Relaxed structures: In0.1875Al0.8125N/Al0.25Ga0.75N on GaN(0001)

Each layer is strained to the substrate's lattice, and an alloy is one quasirandom cell.

A superlattice of the two layers (Al24Ga18In6N48), relaxed in r2SCAN:
96
Lattice="6.364 0 0 -3.182 5.5114 0 0 0 30.748" pbc="T T T"
N 1.572 0.779 0.54
N 4.791 0.78 0.542
N -0.001 3.81 0.571
N 3.182 3.828 0.692
In 3.181 1.819 1.304
In 0 1.851 1.348
Al -1.562 4.612 1.252
Al 1.561 4.612 1.252
N -1.454 4.683 3.171
N 1.452 4.682 3.171
N 3.181 1.697 3.428
N 0 1.839 3.498
Al -0.001 3.716 3.907
In 3.181 3.726 3.9
Al 1.603 0.894 3.968
Al 4.76 0.894 3.968
N -0.001 3.694 5.817
N 1.592 0.895 5.868
N 4.771 0.895 5.867
N 3.181 3.675 6.02
Al -0.001 1.842 6.405
Al 3.181 1.82 6.462
Al -1.579 4.586 6.472
Al 1.577 4.586 6.471
N -0.001 1.851 8.309
N -1.581 4.58 8.334
N 1.58 4.58 8.334
N 3.182 1.837 8.354
Al 1.584 0.902 8.871
Al 4.779 0.902 8.871
Al -0.001 3.686 8.918
Al 3.181 3.693 8.913
N 1.576 0.772 10.713
N 4.788 0.772 10.713
N 0 3.801 10.803
N 3.182 3.813 10.837
Al -1.573 4.607 11.441
Al 1.572 4.607 11.441
In 0 1.833 11.534
In 3.182 1.812 11.494
N -1.46 4.676 13.364
N 1.46 4.675 13.364
N 3.182 1.687 13.617
N 0 1.833 13.673
Al 0 3.707 14.087
In 3.182 3.716 14.105
Al 1.597 0.888 14.155
Al 4.767 0.888 14.153
N 4.811 0.908 16.047
N -0.001 3.644 16.002
N 1.554 0.907 16.051
N 3.182 3.671 16.215
Al -0.001 1.835 16.64
Ga 3.183 1.8 16.685
Ga -1.567 4.586 16.726
Ga 1.566 4.588 16.721
N 3.184 1.82 18.624
N -0.003 1.879 18.56
N -1.548 4.568 18.669
N 1.546 4.571 18.66
Ga 1.581 0.923 19.23
Ga 4.782 0.919 19.241
Al 0.003 3.659 19.242
Ga 3.179 3.664 19.238
N 0.037 3.683 21.128
N 1.622 0.94 21.175
N 4.743 0.899 21.194
N 3.148 3.649 21.198
Ga 0 1.838 21.774
Al 3.184 1.834 21.768
Ga -1.584 4.588 21.761
Al 1.588 4.589 21.755
N 1.587 4.597 23.648
N 0 1.838 23.71
N 3.183 1.833 23.658
N -1.586 4.597 23.707
Ga 1.596 0.926 24.326
Ga 4.77 0.917 24.317
Ga 0.008 3.677 24.316
Ga 3.176 3.673 24.289
N 3.179 3.68 26.234
N 1.558 0.947 26.284
N 4.807 0.944 26.278
N 0.003 3.64 26.259
Al 0 1.853 26.871
Ga 3.183 1.853 26.88
Ga -1.589 4.59 26.859
Ga 1.59 4.591 26.866
N -0.001 1.902 28.772
N 3.183 1.866 28.832
N -1.56 4.571 28.804
N 1.559 4.572 28.808
Ga 1.578 0.916 29.381
Ga 4.786 0.917 29.385
Al -0.001 3.695 29.416
Ga 3.182 3.714 29.459

A superlattice of the two layers (Al27Ga17In4N48), relaxed in r2SCAN:
96
Lattice="6.364 0 0 -3.182 5.5114 0 0 0 30.748" pbc="T T T"
N 3.18 1.688 0.626
N 1.456 4.669 0.618
N -1.461 4.67 0.679
N -0.001 1.841 0.759
Al 1.607 0.918 1.31
Al 4.753 0.911 1.296
Al 0.005 3.692 1.307
In 3.172 3.673 1.297
N 1.599 0.924 3.234
N 4.766 0.919 3.226
N 0.005 3.684 3.22
N 3.182 3.676 3.421
Al 0 1.847 3.811
Al 3.184 1.83 3.875
Al -1.574 4.6 3.852
Al 1.578 4.6 3.858
N 0 1.854 5.726
N -1.579 4.595 5.735
N 1.58 4.595 5.739
N 3.183 1.843 5.774
Al 1.585 0.909 6.301
Al 4.78 0.91 6.303
Al 0 3.695 6.333
Al 3.183 3.705 6.327
N 1.576 0.783 8.153
N 4.789 0.783 8.155
N 0 3.807 8.234
N 3.183 3.824 8.267
In 3.182 1.826 8.943
Al -1.571 4.615 8.883
Al 1.573 4.615 8.883
In 0.001 1.842 8.992
N -1.46 4.68 10.82
N 1.461 4.68 10.82
N 3.182 1.697 11.079
N 0.001 1.838 11.151
Al 1.602 0.891 11.629
Al 4.763 0.891 11.627
Al 0 3.718 11.564
In 3.183 3.725 11.58
N 1.59 0.889 13.539
N 4.774 0.89 13.536
N 0 3.692 13.495
N 3.182 3.676 13.711
Al -0.001 1.836 14.088
Al 3.183 1.809 14.13
Al -1.575 4.588 14.172
Al 1.575 4.589 14.168
N 3.184 1.818 16.016
N -0.003 1.875 16.009
N -1.547 4.566 16.06
N 1.546 4.568 16.052
Ga 1.588 0.916 16.659
Ga 4.775 0.912 16.669
Al 0.003 3.663 16.668
Ga 3.179 3.66 16.656
N 1.625 0.934 18.615
N 4.74 0.894 18.635
N 3.148 3.646 18.631
N 0.037 3.684 18.566
Ga 0.001 1.836 19.216
Al 3.185 1.832 19.217
Ga -1.585 4.583 19.209
Al 1.589 4.584 19.205
N 3.182 1.83 21.121
N 1.587 4.588 21.11
N 0.001 1.835 21.167
N -1.587 4.589 21.168
Ga 1.594 0.918 21.793
Ga 4.771 0.91 21.781
Ga 0.007 3.672 21.793
Ga 3.176 3.669 21.771
N 3.179 3.675 23.731
N 1.556 0.936 23.763
N 4.807 0.933 23.752
N 0.002 3.635 23.757
Al -0.002 1.838 24.362
Ga 3.184 1.837 24.363
Ga -1.591 4.588 24.374
Ga 1.59 4.591 24.376
N 3.184 1.842 26.317
N -0.005 1.879 26.27
N -1.563 4.571 26.345
N 1.559 4.574 26.339
Ga 1.579 0.927 26.924
Ga 4.782 0.925 26.937
Al 0.001 3.665 26.924
Ga 3.178 3.674 26.969
N 0.036 3.682 28.823
N 1.614 0.948 28.878
N 4.749 0.907 28.899
N 3.146 3.655 28.954
Ga -0.001 1.845 29.518
Al 3.183 1.814 29.489
Ga -1.563 4.605 29.481
Al 1.564 4.605 29.479
